Relaxed structures from a DFT study of Si on Ga's site next to a vacancy of P in GaP (F-43m)

They can include metastable forms and reference structures, such as a clean host or a free molecule. Learned potentials proposed many of the starting structures, and made any amorphous part.

A periodic cell (Ga127P127Si, charge +2), relaxed in HSE06:
255
Lattice="-10.9302 10.9302 10.9302 10.9302 -10.9302 10.9302 10.9302 10.9302 -10.9302" pbc="T T T"
Ga 10.7 7.997 -7.997
P 12.322 6.828 -6.828
P 9.543 9.599 -6.815
Ga 10.912 5.445 -5.445
Ga 8.168 8.183 -5.441
P 6.824 4.095 -4.095
P 12.301 4.098 -4.098
P 9.56 6.832 -4.094
P 6.824 9.569 -4.093
Ga 5.454 2.73 -2.73
Ga 10.926 2.73 -2.73
Ga 16.389 2.738 -2.738
Ga 8.188 5.458 -2.726
Ga 13.661 5.466 -2.726
Ga 5.457 8.192 -2.729
Ga 10.922 8.19 -2.713
Ga 2.738 10.926 -2.74
Ga 8.197 10.928 -2.727
Ga 5.472 13.656 -2.742
P 6.833 1.368 -1.368
P 12.296 1.367 -1.367
P 17.754 1.369 -1.369
P 4.077 4.081 -1.364
P 9.564 4.099 -1.366
P 15.029 4.099 -1.366
P 1.365 6.834 -1.367
P 6.822 6.824 -1.364
P 12.296 6.829 -1.361
P 4.098 9.564 -1.367
P 9.559 9.563 -1.36
P 6.83 12.296 -1.366
P 4.098 15.024 -1.37
Ga 5.505 -0.009 0.009
Ga 10.934 -0.001 0.001
Ga 16.383 0.006 -0.006
Ga 2.684 2.729 -0.012
Ga 8.203 2.732 0.002
Ga 13.66 2.734 0
Ga 5.449 5.459 0.001
Ga 10.929 5.463 0.005
Ga 2.731 8.2 0
Ga 8.19 8.192 0.004
Ga 0 10.926 0.001
Ga 5.467 10.925 -0.001
Ga 2.739 13.643 -0.008
Ga 0.008 16.355 0.009
Si 0.153 -0.153 0.152
P 4.114 1.387 1.331
P 6.857 -1.366 1.366
P 12.296 -1.368 1.368
P 17.751 -1.364 1.364
P 9.57 1.371 1.367
P 15.026 1.368 1.366
P 1.363 4.109 1.364
P 6.836 4.106 1.361
P 12.297 4.1 1.367
P -1.368 6.834 1.366
P 4.098 6.834 1.367
P 9.563 6.832 1.366
P 1.367 9.564 1.368
P 6.83 9.563 1.367
P 4.101 12.291 1.367
P 1.366 15.003 1.366
Ga 5.503 -2.724 2.723
Ga 10.935 -2.736 2.736
Ga 16.384 -2.733 2.733
Ga 8.217 0.008 2.74
Ga 13.66 0 2.731
Ga 19.131 0.011 2.685
Ga -0.012 2.729 2.685
Ga 10.934 2.74 2.738
Ga 16.397 2.732 2.724
Ga 5.488 2.761 2.747
Ga 2.732 5.476 2.733
Ga 8.201 5.472 2.738
Ga 13.665 5.464 2.73
Ga -0.001 8.2 2.731
Ga 5.466 8.2 2.735
Ga 10.929 8.199 2.73
Ga -2.74 10.926 2.738
Ga 2.736 10.925 2.736
Ga 8.196 10.931 2.73
Ga -0.009 13.643 2.74
Ga 5.464 13.656 2.731
Ga 2.723 16.357 2.723
Ga 2.932 0.229 2.933
P 6.832 -4.099 4.099
P 12.296 -4.106 4.106
P 17.753 -4.1 4.1
P 4.101 -1.393 4.102
P 9.569 -1.367 4.101
P 15.026 -1.367 4.098
P 1.331 1.387 4.115
P 6.836 1.37 4.098
P 12.296 1.367 4.098
P 17.779 1.364 4.078
P -1.365 4.081 4.078
P 4.099 4.107 4.1
P 9.565 4.108 4.105
P 15.033 4.096 4.094
P 1.366 6.834 4.098
P 6.834 6.836 4.103
P 12.297 6.832 4.096
P -1.367 9.564 4.099
P 4.106 9.565 4.106
P 9.562 9.564 4.096
P 1.366 12.291 4.101
P 6.831 12.296 4.099
P -1.37 15.024 4.099
P 4.099 15.028 4.099
Ga 16.401 -0.001 5.449
Ga 0.001 5.459 5.45
Ga 5.464 -5.464 5.464
Ga 10.929 -5.474 5.474
Ga 16.385 -5.472 5.472
Ga 2.723 -2.723 5.503
Ga 8.204 -2.731 5.464
Ga 13.66 -2.735 5.466
Ga 0.008 -0.009 5.506
Ga 5.484 0.018 5.485
Ga 10.935 0.001 5.467
Ga -2.73 2.73 5.455
Ga 8.204 2.742 5.472
Ga 13.668 2.729 5.458
Ga 2.746 2.761 5.489
Ga 5.471 5.475 5.472
Ga 10.931 5.481 5.471
Ga -2.729 8.192 5.458
Ga 2.735 8.2 5.466
Ga 8.198 8.206 5.467
Ga -0.002 10.925 5.467
Ga 5.474 10.931 5.475
Ga -2.742 13.656 5.472
Ga 2.73 13.656 5.464
P 6.828 -6.828 6.828
P 4.099 -4.099 6.833
P 9.564 -4.099 6.831
P 15.024 -4.103 6.834
P 6.832 -1.371 6.832
P 12.297 -1.367 6.831
P -1.369 1.368 6.833
P 4.098 1.37 6.836
P 9.564 1.366 6.831
P 15.036 1.364 6.822
P -4.095 4.095 6.825
P 1.36 4.106 6.837
P 6.835 4.105 6.835
P 12.291 4.093 6.824
P -1.365 6.825 6.822
P 4.102 6.836 6.834
P 9.566 6.853 6.849
P -4.094 9.569 6.824
P 1.367 9.563 6.831
P -1.367 12.296 6.831
P 4.098 12.296 6.831
P 12.29 -6.851 6.851
P 1.366 -1.366 6.857
P 6.85 9.57 6.851
Ga 10.905 -8.213 8.213
Ga 8.192 -5.459 8.192
Ga 13.654 -5.467 8.198
Ga 5.464 -2.731 8.205
Ga 10.929 -2.73 8.197
Ga 2.739 0.008 8.218
Ga 8.2 0.004 8.2
Ga 0.002 2.732 8.204
Ga 5.472 2.742 8.205
Ga 10.932 2.727 8.198
Ga 13.677 5.441 8.169
Ga -2.726 5.458 8.188
Ga 2.738 5.473 8.201
Ga 8.2 5.475 8.2
Ga -5.442 8.183 8.169
Ga 0.003 8.192 8.191
Ga 5.467 8.206 8.198
Ga 10.918 8.245 8.201
Ga -2.727 10.928 8.198
Ga 2.73 10.931 8.196
Ga 8.212 10.955 8.213
P 12.261 6.815 9.543
P -6.816 9.599 9.543
P 12.207 -9.637 9.637
P 9.561 -6.824 9.561
P 6.831 -4.099 9.564
P 4.101 -1.367 9.57
P 9.562 -1.366 9.563
P 1.367 1.371 9.57
P 6.83 1.366 9.564
P 12.297 1.36 9.559
P -1.367 4.099 9.564
P 4.105 4.108 9.566
P 9.561 4.097 9.562
P -4.095 6.832 9.561
P 1.366 6.832 9.564
P 6.849 6.853 9.566
P -1.361 9.563 9.559
P 4.096 9.564 9.563
P 9.637 9.653 9.637
Ga -7.998 7.997 10.701
Ga 8.213 -8.213 10.905
Ga 5.474 -5.475 10.929
Ga 10.924 -5.453 10.925
Ga 2.736 -2.736 10.935
Ga 8.196 -2.73 10.93
Ga 0 -0.001 10.934
Ga 5.467 0.001 10.935
Ga -2.731 2.73 10.927
Ga 2.738 2.74 10.934
Ga 8.197 2.727 10.932
Ga -5.446 5.446 10.912
Ga 0.005 5.463 10.929
Ga 5.471 5.481 10.931
Ga -2.713 8.19 10.922
Ga 2.73 8.199 10.93
Ga 8.201 8.246 10.919
P 9.637 -9.638 12.207
P 6.85 -6.851 12.291
P 4.106 -4.106 12.296
P 1.367 -1.368 12.296
P 6.83 -1.367 12.298
P -1.368 1.367 12.297
P 4.098 1.367 12.296
P 9.559 1.36 12.298
P -4.098 4.098 12.302
P 1.367 4.1 12.297
P 6.824 4.093 12.291
P -6.829 6.829 12.323
P -1.361 6.829 12.297
P 4.096 6.832 12.297
P 9.543 6.815 12.261
Ga 8.198 -5.467 13.654
Ga 5.466 -2.735 13.661
Ga 2.731 0 13.661
Ga -0.001 2.734 13.66
Ga 5.457 2.729 13.669
Ga 8.168 5.441 13.677
Ga -2.726 5.466 13.661
Ga 2.73 5.464 13.665
P 6.834 -4.103 15.025
P 4.098 -1.367 15.026
P 1.365 1.367 15.026
P 6.822 1.364 15.036
P -1.366 4.099 15.029
P 4.094 4.096 15.033
Ga 5.471 -5.472 16.386
Ga 2.732 -2.733 16.384
Ga -0.006 0.006 16.383
Ga 5.449 -0.001 16.402
Ga -2.738 2.738 16.389
Ga 2.724 2.732 16.398
P 4.099 -4.1 17.753
P 1.363 -1.364 17.751
P -1.369 1.369 17.754
P 4.077 1.364 17.779
Ga 2.684 0.011 19.132

A periodic cell (Ga127P127Si), relaxed in HSE06:
255
Lattice="-10.9302 10.9302 10.9302 10.9302 -10.9302 10.9302 10.9302 10.9302 -10.9302" pbc="T T T"
Ga 10.927 10.925 -10.925
P 12.298 9.556 -9.556
Ga 10.919 8.2 -8.2
P 12.332 6.826 -6.826
P 9.557 9.557 -6.823
Ga 10.721 5.644 -5.644
Ga 8.166 8.205 -5.47
Ga 10.929 10.926 -5.457
Ga 8.19 13.662 -5.471
P 6.797 4.093 -4.093
P 9.53 6.828 -4.06
P 6.818 9.565 -4.091
P 12.298 9.554 -4.1
P 9.557 12.293 -4.1
P 6.828 15.029 -4.102
Ga 13.691 5.109 -3.154
Si 10.958 2.876 -2.876
Ga 5.436 2.723 -2.722
Ga 16.431 2.707 -2.706
Ga 8.182 5.405 -2.709
Ga 2.719 5.476 -2.72
Ga 5.458 8.189 -2.722
Ga 10.978 8.154 -2.722
Ga 2.732 10.934 -2.727
Ga 8.205 10.917 -2.728
Ga 5.469 13.658 -2.731
Ga 2.732 16.387 -2.732
P 12.358 6.625 -1.573
P 1.363 1.361 -1.361
P 6.794 1.354 -1.354
P 12.169 1.443 -1.443
P 17.796 1.352 -1.352
P 9.556 3.986 -1.393
P 4.083 4.103 -1.358
P 15.014 4.078 -1.425
P 6.832 6.815 -1.363
P 9.579 9.532 -1.38
P 4.097 9.568 -1.354
P 1.365 12.3 -1.358
P 6.833 12.287 -1.361
P 4.101 15.024 -1.363
P 1.363 17.751 -1.364
P 1.369 6.857 -1.339
Ga 13.627 2.735 -0.062
Ga 10.947 5.422 -0.091
Ga 13.645 8.076 -0.118
Ga 5.441 -0.01 0.01
Ga 10.904 0.022 -0.022
Ga 16.391 0.006 -0.006
Ga 2.721 2.734 0.009
Ga 8.163 2.707 0.015
Ga -0.001 5.479 0.013
Ga 5.45 5.469 0.011
Ga 16.372 5.45 -0.041
Ga 2.724 8.24 0.045
Ga 8.201 8.186 -0.002
Ga 0.003 10.94 0.023
Ga 5.458 10.935 0.018
Ga 10.933 10.907 -0.009
Ga 2.736 13.663 0.009
Ga -0.002 16.387 0.004
Ga 2.729 19.118 0.001
P 12.287 -1.346 1.346
P 15.002 1.376 1.33
P 12.289 4.093 1.341
P 17.753 4.102 1.348
P 9.582 6.793 1.315
P 15.021 6.812 1.338
P 12.308 9.493 1.296
P 6.829 -1.365 1.365
P 17.754 -1.366 1.366
P -1.36 1.363 1.378
P 4.086 1.366 1.375
P 9.548 1.363 1.374
P 1.362 4.105 1.377
P 6.813 4.099 1.373
P 4.091 6.845 1.38
P -1.361 6.852 1.384
P 1.378 9.634 1.437
P 6.834 9.56 1.365
P -1.351 12.311 1.398
P 4.095 12.311 1.393
P 9.569 12.282 1.358
P 1.368 15.031 1.376
P -1.373 17.753 1.373
Ga 5.476 -2.733 2.733
Ga 10.934 -2.72 2.72
Ga 16.381 -2.727 2.727
Ga 2.729 0 2.743
Ga 8.192 -0.002 2.74
Ga 13.656 0.011 2.716
Ga 19.121 -0.001 2.733
Ga 0 2.734 2.742
Ga 5.454 2.733 2.742
Ga 10.925 2.738 2.721
Ga 16.379 2.735 2.707
Ga 2.726 5.475 2.744
Ga 8.2 5.466 2.715
Ga 13.656 5.454 2.712
Ga 5.455 8.218 2.743
Ga 10.93 8.172 2.696
Ga -2.729 10.933 2.744
Ga 8.198 10.928 2.734
Ga 5.474 13.674 2.745
Ga 2.768 16.372 2.728
Ga 0 8.234 2.758
Ga 0.048 13.653 2.776
Ga 2.715 11.048 2.854
P 6.884 -4.076 4.076
P 12.295 -4.092 4.092
P 17.74 -4.101 4.101
P 4.104 -1.366 4.096
P 9.577 -1.355 4.098
P 15.019 -1.358 4.092
P 1.363 1.364 4.109
P 6.827 1.368 4.103
P 12.297 1.376 4.091
P 17.748 1.369 4.087
P -1.374 4.102 4.097
P 4.091 4.104 4.107
P 9.559 4.101 4.093
P 15.028 4.101 4.089
P 1.362 6.846 4.109
P 6.832 6.838 4.09
P 12.292 6.822 4.085
P 9.569 9.547 4.079
P -1.348 9.616 4.137
P 4.091 9.592 4.119
P -4.098 12.294 4.116
P 6.837 12.3 4.103
P -1.4 14.99 4.103
P 4.136 15.057 4.11
P 1.428 12.503 4.305
Ga 5.52 -5.425 5.425
Ga 10.932 -5.462 5.463
Ga 16.369 -5.468 5.468
Ga 2.768 -2.727 5.489
Ga 8.223 -2.719 5.467
Ga 13.655 -2.724 5.463
Ga 5.47 -0.002 5.471
Ga 10.937 0.013 5.463
Ga 16.386 0.004 5.459
Ga 2.732 2.732 5.474
Ga 8.196 2.736 5.465
Ga 13.663 2.738 5.46
Ga -0.006 5.47 5.464
Ga 5.466 5.473 5.463
Ga 10.925 5.466 5.46
Ga -2.73 8.215 5.464
Ga 2.725 8.218 5.476
Ga 8.19 8.206 5.461
Ga 13.656 8.187 5.456
Ga 10.929 10.918 5.451
Ga 0.017 11.021 5.508
Ga 5.442 10.972 5.48
Ga -2.748 13.639 5.526
Ga 2.76 14.084 5.822
P 6.836 -6.829 6.829
P 12.296 -6.832 6.832
P 4.136 -4.11 6.803
P 9.574 -4.095 6.837
P 15.015 -4.094 6.835
P 6.843 -1.366 6.832
P 12.295 -1.359 6.835
P 4.101 1.363 6.836
P 9.564 1.372 6.832
P 15.026 1.369 6.832
P 1.362 4.101 6.831
P 6.828 4.102 6.832
P 12.292 4.099 6.829
P -1.371 6.838 6.829
P 4.098 6.842 6.83
P 9.556 6.833 6.829
P 15.022 6.823 6.827
P -4.117 9.558 6.832
P 1.359 9.589 6.837
P 6.823 9.583 6.829
P 12.292 9.554 6.826
P -1.374 12.323 6.944
P 4.083 12.355 6.853
Ga 10.929 -8.2 8.2
Ga 8.203 -5.469 8.194
Ga 5.474 -2.745 8.187
Ga 10.932 -2.724 8.208
Ga 2.736 -0.009 8.198
Ga 8.203 0.003 8.202
Ga -0.001 2.729 8.196
Ga 5.469 2.731 8.202
Ga 10.93 2.735 8.201
Ga -2.734 5.466 8.194
Ga 2.733 5.47 8.192
Ga 8.19 5.471 8.199
Ga -5.477 8.188 8.197
Ga -0.005 8.21 8.192
Ga 5.449 8.224 8.195
Ga 10.931 8.188 8.197
Ga -2.768 10.915 8.223
Ga 8.211 10.922 8.197
Ga 2.696 10.992 8.195
P 4.095 -1.393 9.55
P 9.573 -6.826 9.571
P 6.837 -4.103 9.561
P 9.569 -1.358 9.578
P 1.365 1.358 9.561
P 6.833 1.361 9.573
P -1.366 4.098 9.559
P 4.096 4.098 9.561
P 9.557 4.1 9.567
P -4.104 6.827 9.563
P 1.367 6.839 9.554
P 6.818 6.843 9.561
P -6.844 9.555 9.564
P -1.382 9.556 9.567
P 4.072 9.6 9.554
P 9.57 9.553 9.568
Ga 8.211 -8.197 10.939
Ga 8.198 -2.734 10.933
Ga 5.458 -0.018 10.926
Ga -2.727 2.728 10.928
Ga 2.732 2.727 10.927
Ga 8.205 2.728 10.943
Ga -5.461 5.459 10.933
Ga 0.006 5.467 10.918
Ga 5.456 5.471 10.926
Ga -2.738 8.19 10.933
Ga 2.726 8.214 10.92
Ga 8.19 8.198 10.931
P 6.834 -1.365 12.3
P 4.097 1.354 12.292
P -4.087 4.098 12.296
P 1.365 4.096 12.289
P 6.818 4.091 12.296
P -6.826 6.834 12.297
P -1.353 6.833 12.286
P 4.088 6.839 12.289
Ga 5.455 -2.743 13.643
Ga 2.724 -0.045 13.621
Ga -2.708 5.463 13.65
Ga 8.19 -5.46 13.655
Ga 0.002 2.722 13.655
Ga 5.458 2.722 13.672
Ga 2.724 5.468 13.655
Ga 8.166 5.47 13.656
P 6.832 -4.089 15.023
P 4.091 -1.38 15.015
P 1.369 1.339 15.003
P -1.356 4.093 15.026
P 4.085 4.095 15.024
Ga 5.466 -5.463 16.388
Ga 5.45 -0.011 16.392
Ga -2.727 2.736 16.4
Ga 2.719 2.72 16.385
P -1.358 1.36 17.756
P 4.083 1.358 17.758
Ga 2.721 -0.009 19.127

A periodic cell (Ga127P127Si, charge +2), relaxed in DD-r2SCAN (10.7% exact exchange):
255
Lattice="-10.8878 10.8878 10.8878 10.8878 -10.8878 10.8878 10.8878 10.8878 -10.8878" pbc="T T T"
Ga 10.667 7.975 -7.975
P 12.273 6.805 -6.805
P 9.507 9.561 -6.791
Ga 10.869 5.427 -5.426
Ga 8.137 8.152 -5.422
P 6.798 4.08 -4.08
P 12.253 4.083 -4.083
P 9.523 6.806 -4.079
P 6.797 9.533 -4.079
Ga 5.434 2.72 -2.72
Ga 10.883 2.721 -2.721
Ga 16.324 2.728 -2.727
Ga 8.156 5.438 -2.716
Ga 13.607 5.445 -2.716
Ga 5.436 8.161 -2.719
Ga 10.879 8.16 -2.703
Ga 8.165 10.887 -2.717
Ga 5.449 13.604 -2.731
P 6.806 1.364 -1.363
P 12.248 1.363 -1.363
P 17.685 1.364 -1.364
P 4.062 4.067 -1.36
P 9.526 4.084 -1.361
P 14.97 4.084 -1.361
P 6.795 6.799 -1.36
P 12.248 6.803 -1.356
P 4.082 9.528 -1.362
P 9.521 9.526 -1.355
P 6.803 12.249 -1.361
P 4.081 14.967 -1.364
Ga 5.482 -0.007 0.008
Ga 10.89 0 0
Ga 16.319 0.006 -0.006
Ga 2.677 2.721 -0.011
Ga 8.17 2.722 0.002
Ga 13.606 2.724 -0.001
Ga 5.428 5.439 0.001
Ga 10.885 5.442 0.004
Ga 2.72 8.169 -0.001
Ga 8.158 8.161 0.003
Ga -0.001 10.885 0
Ga 5.445 10.884 -0.002
Ga 2.728 13.591 -0.008
Ga 0.007 16.293 0.008
Si 0.151 -0.151 0.152
P 4.096 1.38 1.327
P 6.828 -1.361 1.361
P 12.247 -1.362 1.362
P 17.682 -1.358 1.358
P 9.532 1.366 1.362
P 14.967 1.363 1.36
P 1.357 4.093 1.358
P 6.808 4.09 1.355
P 12.248 4.084 1.362
P 4.081 6.808 1.361
P 9.525 6.806 1.36
P 1.361 9.528 1.362
P 6.803 9.526 1.361
P 4.084 12.244 1.361
P 1.36 14.947 1.361
Ga 5.48 -2.713 2.713
Ga 10.891 -2.725 2.725
Ga 16.319 -2.722 2.722
Ga 8.184 0.008 2.728
Ga 13.606 0.001 2.72
Ga 19.055 0.011 2.678
Ga -0.012 2.721 2.678
Ga 5.465 2.75 2.736
Ga 10.89 2.729 2.727
Ga 16.332 2.722 2.714
Ga 13.611 5.443 2.719
Ga 2.721 5.456 2.722
Ga 8.168 5.451 2.727
Ga -0.002 8.169 2.72
Ga 5.444 8.169 2.724
Ga 10.886 8.168 2.72
Ga 2.724 10.884 2.725
Ga 8.163 10.889 2.719
Ga -0.009 13.591 2.728
Ga 5.442 13.604 2.72
Ga 2.712 16.295 2.713
Ga 2.911 0.219 2.912
P 6.805 -4.083 4.083
P 12.247 -4.09 4.09
P 17.683 -4.083 4.083
P 4.082 -1.386 4.083
P 9.531 -1.361 4.085
P 14.967 -1.361 4.082
P 1.326 1.38 4.096
P 6.808 1.364 4.082
P 12.247 1.362 4.083
P 17.708 1.36 4.063
P -1.361 4.067 4.063
P 4.082 4.092 4.083
P 9.527 4.092 4.089
P 14.973 4.081 4.078
P 1.36 6.808 4.082
P 6.806 6.81 4.086
P 12.248 6.806 4.08
P -1.363 9.528 4.083
P 4.089 9.528 4.09
P 9.524 9.528 4.08
P 1.36 12.244 4.085
P 6.804 12.249 4.083
P -1.365 14.967 4.082
P 4.082 14.97 4.083
Ga 5.442 -5.442 5.443
Ga 16.321 -5.45 5.45
Ga 8.171 -2.72 5.443
Ga 13.606 -2.724 5.445
Ga 10.891 0.002 5.446
Ga 16.336 0 5.429
Ga -2.721 2.72 5.434
Ga 13.614 2.719 5.437
Ga 0 5.439 5.429
Ga 5.449 5.454 5.45
Ga 10.888 5.459 5.449
Ga -2.72 8.161 5.437
Ga 2.723 8.169 5.445
Ga 8.165 8.175 5.445
Ga -0.002 10.884 5.446
Ga 2.719 13.604 5.443
Ga 10.885 -5.453 5.453
Ga 2.712 -2.713 5.48
Ga 0.007 -0.008 5.483
Ga 5.461 0.018 5.461
Ga 2.735 2.75 5.466
Ga 8.171 2.731 5.45
Ga 5.452 10.89 5.453
Ga -2.732 13.604 5.45
P 6.801 -6.802 6.802
P 12.243 -6.823 6.824
P 4.082 -4.083 6.806
P 9.526 -4.082 6.804
P 14.965 -4.086 6.807
P 1.36 -1.361 6.829
P 6.804 -1.365 6.805
P 12.249 -1.361 6.804
P -1.364 1.364 6.806
P 4.081 1.364 6.809
P 9.526 1.361 6.804
P 14.976 1.36 6.796
P -4.081 4.08 6.798
P 1.354 4.09 6.809
P 6.807 4.09 6.808
P 12.242 4.079 6.798
P -1.361 6.799 6.796
P 4.085 6.81 6.807
P 9.527 6.825 6.821
P -4.08 9.533 6.798
P 1.36 9.526 6.804
P 6.823 9.533 6.824
P -1.362 12.249 6.804
P 4.082 12.249 6.805
Ga 13.623 5.422 8.138
Ga -5.423 8.152 8.138
Ga 10.862 -8.18 8.18
Ga 8.16 -5.437 8.16
Ga 13.601 -5.445 8.166
Ga 5.442 -2.72 8.172
Ga 10.886 -2.719 8.164
Ga 2.728 0.008 8.185
Ga 8.166 0.004 8.167
Ga 13.614 -0.003 8.159
Ga 0.001 2.722 8.171
Ga 5.449 2.731 8.172
Ga 10.888 2.717 8.166
Ga -2.716 5.438 8.157
Ga 2.726 5.451 8.169
Ga 8.167 5.454 8.168
Ga 0.002 8.161 8.159
Ga 5.444 8.175 8.166
Ga 10.876 8.21 8.168
Ga -2.717 10.887 8.166
Ga 2.718 10.889 8.164
Ga 8.18 10.913 8.18
P 9.523 -6.797 9.524
P 6.804 -4.082 9.527
P 12.247 -4.079 9.525
P 4.084 -1.361 9.532
P 9.524 -1.36 9.525
P 1.361 1.366 9.532
P 6.803 1.361 9.526
P 12.249 1.356 9.522
P -1.362 4.084 9.527
P 4.088 4.092 9.528
P 9.524 4.082 9.524
P -4.08 6.806 9.524
P 1.36 6.805 9.526
P 6.82 6.825 9.528
P 12.214 6.792 9.508
P -1.356 9.526 9.522
P 4.079 9.528 9.525
P -6.792 9.561 9.508
P 12.165 -9.597 9.598
P 9.597 9.61 9.598
Ga -7.977 7.976 10.669
Ga 8.179 -8.18 10.863
Ga 5.452 -5.453 10.886
Ga 10.881 -5.432 10.882
Ga 2.724 -2.725 10.892
Ga 8.163 -2.719 10.887
Ga -0.001 0 10.891
Ga 5.445 0.002 10.892
Ga -2.721 2.721 10.884
Ga 2.726 2.729 10.891
Ga 8.165 2.717 10.889
Ga -5.427 5.427 10.87
Ga 0.004 5.442 10.886
Ga 5.448 5.459 10.888
Ga -2.704 8.16 10.88
Ga 2.719 8.168 10.887
Ga 8.167 8.21 10.877
P 9.597 -9.598 12.166
P 6.823 -6.823 12.243
P 4.089 -4.09 12.248
P 9.524 -4.079 12.248
P 1.361 -1.362 12.248
P 6.803 -1.361 12.249
P -1.364 1.363 12.249
P 4.082 1.362 12.248
P 9.521 1.356 12.249
P 1.361 4.084 12.249
P 6.797 4.079 12.243
P -1.357 6.803 12.249
P 4.079 6.806 12.249
P 9.507 6.791 12.215
P -4.084 4.083 12.253
P -6.806 6.805 12.274
Ga 8.165 -5.445 13.601
Ga 5.444 -2.724 13.607
Ga 2.72 0.001 13.607
Ga 8.158 -0.003 13.615
Ga -0.002 2.724 13.607
Ga 5.436 2.719 13.615
Ga -2.716 5.445 13.608
Ga 2.718 5.443 13.612
Ga 8.137 5.422 13.624
P 6.806 -4.086 14.966
P 4.081 -1.361 14.968
P 1.359 1.363 14.967
P 6.795 1.36 14.977
P -1.362 4.084 14.97
P 4.077 4.081 14.974
Ga 5.449 -5.45 16.322
Ga 2.721 -2.722 16.32
Ga -0.006 0.006 16.32
Ga 5.428 0 16.337
Ga -2.728 2.728 16.325
Ga 2.713 2.722 16.333
P 4.082 -4.083 17.684
P 1.357 -1.358 17.683
P -1.364 1.364 17.685
P 4.062 1.36 17.709
Ga 2.677 0.011 19.055
